Relaxed crystal structures

InMoO (P-3m1), relaxed in r2SCAN:
{"group": "P-3m1", "cell": {"a": 2.91, "c": 13.17}, "sites": [["In", "2d", "1/3", "2/3", 0.1218], ["Mo", "2d", "1/3", "2/3", 0.4119], ["O", "2d", "1/3", "2/3", 0.6794]]}

InMoO (P-3), relaxed in r2SCAN:
{"group": "P-3", "cell": {"a": 5.663, "c": 44.315}, "sites": [["Mo", "6g", 0.1667, 0.3333, 0.027], ["Mo", "2d", "2/3", "1/3", 0.027], ["O", "6g", 0.3333, 0.1667, 0.0537], ["O", "2d", "1/3", "2/3", 0.0537], ["O", "6g", 0.1671, 0.3333, 0.1147], ["O", "2d", "2/3", "1/3", 0.1147], ["Mo", "6g", 0.3333, 0.1664, 0.1412], ["Mo", "2d", "1/3", "2/3", 0.1413], ["Mo", "6g", 0.1682, 0.3338, 0.1945], ["Mo", "2d", "2/3", "1/3", 0.1946], ["O", "6g", 0.3341, 0.163, 0.2229], ["O", "2d", "1/3", "2/3", 0.2226], ["In", "6g", 0.3345, 0.0138, 0.2741], ["In", "6g", 0.6657, -0.001, 0.3434], ["In", "2c", 0, 0, 0.4061], ["In", "2d", "1/3", "2/3", 0.4059], ["In", "2d", "2/3", "1/3", 0.4063], ["In", "6g", 0.3333, 0, 0.4686]]}

InMoO (P-3), relaxed in r2SCAN:
{"group": "P-3", "cell": {"a": 5.656, "c": 30.188}, "sites": [["In", "1a", 0, 0, 0], ["O", "6g", 0.1657, 0.3305, 0.0726], ["O", "2d", "2/3", "1/3", 0.0732], ["Mo", "6g", 0.3341, 0.1667, 0.1132], ["Mo", "2d", "1/3", "2/3", 0.1126], ["Mo", "6g", 0.1681, 0.3338, 0.1908], ["Mo", "2d", "2/3", "1/3", 0.191], ["O", "6g", 0.3337, 0.163, 0.2325], ["O", "2d", "1/3", "2/3", 0.2319], ["In", "6g", 0.3345, 0.0141, 0.3088], ["In", "6g", 0.6657, -0.0014, 0.4085], ["In", "1b", 0, 0, 0.5], ["In", "2d", "1/3", "2/3", 0.4999]]}

InMoO (P-3), relaxed in r2SCAN:
{"group": "P-3", "cell": {"a": 5.649, "c": 43.754}, "sites": [["Mo", "6g", 0.1684, 0.3337, 0.0267], ["Mo", "2d", "2/3", "1/3", 0.0268], ["O", "6g", 0.3338, 0.1625, 0.0554], ["O", "2d", "1/3", "2/3", 0.0551], ["In", "6g", 0.3351, 0.0151, 0.1086], ["In", "2c", 0, 0, 0.1788], ["In", "2d", "1/3", "2/3", 0.1731], ["In", "2d", "2/3", "1/3", 0.1832], ["In", "6g", 0.6646, -0.0142, 0.248], ["O", "6g", 0.6663, 0.8374, 0.3019], ["O", "2d", "2/3", "1/3", 0.3022], ["Mo", "6g", 0.8317, 0.6663, 0.3305], ["Mo", "2d", "1/3", "2/3", 0.3304], ["Mo", "6g", 0.1687, 0.3339, 0.3838], ["Mo", "2d", "2/3", "1/3", 0.3839], ["O", "6g", 0.334, 0.1623, 0.4128], ["O", "2d", "1/3", "2/3", 0.4124], ["In", "6g", 0.3353, 0.015, 0.4639]]}

InMoO (P2/m), relaxed in r2SCAN:
{"group": "P2/m", "cell": {"a": 4.909, "b": 8.475, "c": 14.572, "beta": 84.07}, "sites": [["Mo", "2m", 0.3074, 0, 0.0812], ["Mo", "4o", 0.3101, 0.3333, 0.0802], ["Mo", "2n", 0.8125, 0.5, 0.0793], ["Mo", "4o", 0.8078, 0.167, 0.0812], ["O", "2m", 0.6141, 0, 0.1677], ["O", "4o", 0.6157, 0.3369, 0.1668], ["O", "2n", 0.1176, 0.5, 0.1648], ["O", "4o", 0.1146, 0.1687, 0.1676], ["In", "2m", 0.5556, 0, 0.3323], ["In", "2n", 0.5585, 0.5, 0.3086], ["In", "4o", 0.0566, 0.2404, 0.3252], ["In", "1c", 0, 0, 0.5], ["In", "1f", 0, 0.5, 0.5], ["In", "2l", 0.5, 0.259, 0.5]]}

InMo6O6 (P-31m), relaxed in r2SCAN:
{"group": "P-31m", "cell": {"a": 4.891, "c": 9.254}, "sites": [["Mo", "6k", 0.3341, 0, 0.1277], ["O", "6k", 0.6684, 0, 0.2603], ["In", "1b", 0, 0, 0.5]]}

MoO (R-3m), relaxed in r2SCAN:
{"group": "R-3m", "cell": {"a": 2.875, "c": 21.859}, "sites": [["Mo", "6c", 0, 0, 0.113], ["O", "6c", 0, 0, 0.3939]]}

InMoO (P-421m), relaxed in r2SCAN:
{"group": "P-42_1m", "cell": {"a": 4.69, "c": 57.317}, "sites": [["Mo", "2c", 0, 0.5, 0.0097], ["Mo", "2c", 0, 0.5, -0.0364], ["Mo", "2c", 0, 0.5, 0.0644], ["Mo", "2c", 0, 0.5, -0.091], ["Mo", "2c", 0, 0.5, 0.1191], ["Mo", "2c", 0, 0.5, -0.1359], ["O", "4e", 0.2812, 0.7812, 0.0137], ["O", "4e", 0.2984, 0.7984, -0.037], ["O", "4e", 0.3033, 0.8033, 0.0641], ["O", "4e", 0.2993, 0.7993, -0.0914], ["O", "4e", 0.2833, 0.7833, 0.1148], ["O", "4e", 0.2716, 0.7716, -0.1448], ["In", "4e", 0.2546, 0.7546, -0.1883], ["In", "4e", 0.2514, 0.7514, 0.2337], ["In", "4e", 0.2501, 0.7501, -0.276], ["In", "4e", 0.2495, 0.7495, 0.3176], ["In", "4e", 0.2501, 0.7501, -0.3619], ["In", "4e", 0.25, 0.75, 0.4047], ["Mo", "4e", 0.2501, 0.7501, -0.4356], ["Mo", "4e", 0.25, 0.75, 0.4592], ["Mo", "4e", 0.25, 0.75, -0.4875]]}

InMoO (P-3), relaxed in r2SCAN:
{"group": "P-3", "cell": {"a": 5.658, "c": 43.057}, "sites": [["Mo", "6g", 0.1678, 0.3336, 0.0272], ["Mo", "2d", "2/3", "1/3", 0.0273], ["O", "6g", 0.3337, 0.1642, 0.056], ["O", "2d", "1/3", "2/3", 0.0557], ["In", "6g", 0.3333, 0.0117, 0.1125], ["O", "6g", 0.3337, 0.164, 0.1691], ["O", "2d", "1/3", "2/3", 0.1694], ["Mo", "6g", 0.1679, 0.3336, 0.1979], ["Mo", "2d", "2/3", "1/3", 0.1979], ["Mo", "6g", 0.8317, 0.6663, 0.2522], ["Mo", "2d", "1/3", "2/3", 0.2523], ["O", "6g", 0.6662, 0.8373, 0.2813], ["O", "2d", "2/3", "1/3", 0.2809], ["In", "6g", 0.6652, -0.0085, 0.3352], ["In", "2c", 0, 0, 0.4039], ["In", "2d", "1/3", "2/3", 0.4051], ["In", "2d", "2/3", "1/3", 0.4042], ["In", "6g", 0.3334, 0.0016, 0.4681]]}

InMo3O3 (C2/m), relaxed in r2SCAN:
{"group": "C2/m", "cell": {"a": 4.909, "b": 8.506, "c": 9.896, "beta": 99.51}, "sites": [["In", "4g", 0, 0.3334, 0], ["O", "4i", 0.0847, 0, 0.2562], ["O", "8j", 0.0835, 0.3333, 0.2528], ["Mo", "4i", 0.7931, 0, 0.38], ["Mo", "8j", 0.7918, 0.3337, 0.3796]]}

InMoO (P-3), relaxed in r2SCAN:
{"group": "P-3", "cell": {"a": 5.656, "c": 43.323}, "sites": [["Mo", "6g", 0.1665, 0.3329, 0.0269], ["Mo", "2d", "2/3", "1/3", 0.0274], ["O", "6g", 0.3294, 0.1647, 0.0555], ["O", "2d", "1/3", "2/3", 0.0558], ["In", "2d", "1/3", "2/3", 0.111], ["In", "2c", 0, 0, 0.1093], ["In", "2d", "2/3", "1/3", 0.1169], ["O", "6g", 0.1666, 0.3323, 0.1711], ["O", "2d", "2/3", "1/3", 0.1705], ["Mo", "6g", 0.332, 0.1656, 0.1994], ["Mo", "2d", "1/3", "2/3", 0.1996], ["Mo", "6g", 0.1682, 0.3338, 0.2535], ["Mo", "2d", "2/3", "1/3", 0.2537], ["O", "6g", 0.3339, 0.1629, 0.2825], ["O", "2d", "1/3", "2/3", 0.282], ["In", "6g", 0.3349, 0.0084, 0.336], ["In", "2c", 0, 0, 0.4042], ["In", "2d", "1/3", "2/3", 0.4048], ["In", "2d", "2/3", "1/3", 0.4055], ["In", "6g", 0.6668, -0.0013, 0.4682]]}

In3Mo8O8 (P63/m), relaxed in r2SCAN:
{"group": "P6_3/m", "cell": {"a": 5.651, "c": 19.391}, "sites": [["Mo", "12i", 0.1677, 0.3336, 0.0604], ["Mo", "4f", "2/3", "1/3", 0.0606], ["O", "12i", 0.3337, 0.1642, 0.1245], ["O", "4f", "1/3", "2/3", 0.1237], ["In", "6h", 0.3334, 0.0118, 0.25]]}

InMoO (P-1), relaxed in r2SCAN:
{"group": "P-1", "cell": {"a": 4.916, "b": 7.485, "c": 14.662, "alpha": 83.89, "beta": 87.12, "gamma": 70.85}, "sites": [["In", "2i", 0.18, 0.0149, 0.418], ["In", "2i", 0.1902, 0.6586, 0.3279], ["In", "2i", 0.1839, 0.5914, 0.6723], ["In", "2i", 0.3303, 0.3381, 0.5001], ["In", "2i", 0.3397, 0.9573, 0.7054], ["Mo", "2i", 0.0376, 0.1168, 0.9206], ["Mo", "2i", 0.1633, 0.4828, 0.0812], ["Mo", "2i", 0.2391, 0.7144, 0.9219], ["Mo", "2i", 0.3588, 0.0842, 0.0793], ["Mo", "2i", 0.4369, 0.3155, 0.918], ["O", "2i", 0.0162, 0.069, 0.1637], ["O", "2i", 0.1741, 0.5354, 0.8334], ["O", "2i", 0.2245, 0.6675, 0.167], ["O", "2i", 0.3744, 0.1268, 0.8334], ["O", "2i", 0.4313, 0.2615, 0.1657]]}

InMo2O2 (R-3m), relaxed in r2SCAN:
{"group": "R-3m", "cell": {"a": 2.891, "c": 28.496}, "sites": [["In", "3a", 0, 0, 0], ["O", "6c", 0, 0, 0.0833], ["Mo", "6c", 0, 0, 0.2068]]}
